Relaxed crystal structures

PtSnSe (P213), relaxed in r2SCAN+rVV10:
{"group": "P2_13", "cell": {"a": 6.293}, "sites": [["Pt", "4a", 0.0035, 0.0035, 0.0035], ["Sn", "4a", 0.3777, 0.3777, 0.3777], ["Se", "4a", 0.6222, 0.6222, 0.6222]]}

Na6Sn2Se7 (C2/c), relaxed in r2SCAN+rVV10:
{"group": "C2/c", "cell": {"a": 9.584, "b": 11.175, "c": 15.904, "beta": 105.11}, "sites": [["Na", "4a", 0, 0, 0], ["Na", "4e", 0, 0.0724, 0.25], ["Na", "8f", 0.1095, 0.356, 0.5745], ["Na", "8f", 0.2216, 0.23, 0.8611], ["Sn", "8f", 0.1594, 0.4129, 0.3656], ["Se", "4e", 0, 0.5498, 0.25], ["Se", "8f", 0.0413, 0.2257, 0.3983], ["Se", "8f", 0.1145, 0.1343, 0.6791], ["Se", "8f", 0.2009, 0.4325, 0.9853]]}

CuAlSnSe4 (I-4), relaxed in r2SCAN+rVV10:
{"group": "I-4", "cell": {"a": 5.561, "c": 11.12}, "sites": [["Cu", "2a", 0, 0, 0], ["Al", "2b", 0, 0, 0.5], ["Sn", "2c", 0, 0.5, 0.25], ["Se", "8g", 0.2257, 0.2719, 0.6244]]}

K2Ag2SnSe4 (P2/c), relaxed in r2SCAN+rVV10:
{"group": "P2/c", "cell": {"a": 7.582, "b": 5.812, "c": 12.249, "beta": 113.65}, "sites": [["K", "2a", 0, 0, 0], ["K", "2e", 0, 0.4759, 0.25], ["Ag", "4g", 0.5019, 0.2495, 0.0298], ["Sn", "2f", 0.5, 0.7489, 0.25], ["Se", "4g", 0.2629, 0.0294, 0.8092], ["Se", "4g", 0.2638, 0.4762, 0.5739]]}

CsSnSe3 (P-1), relaxed in r2SCAN+rVV10:
{"group": "P-1", "cell": {"a": 7.13, "b": 7.112, "c": 8.08, "alpha": 93.55, "beta": 115.83, "gamma": 109.27}, "sites": [["Cs", "2i", 0.231, 0.1892, 0.3693], ["Sn", "2i", 0.2236, 0.5143, 0.9271], ["Se", "2i", 0.1851, 0.6228, 0.6148], ["Se", "2i", 0.228, 0.6986, 0.2115], ["Se", "2i", 0.3358, 0.2091, 0.9476]]}

Mg2SnSe4 (I-4), relaxed in r2SCAN+rVV10:
{"group": "I-4", "cell": {"a": 5.753, "c": 11.633}, "sites": [["Mg", "2a", 0, 0, 0], ["Mg", "2c", 0, 0.5, 0.25], ["Sn", "2b", 0, 0, 0.5], ["Se", "8g", 0.2275, 0.2655, 0.6339]]}
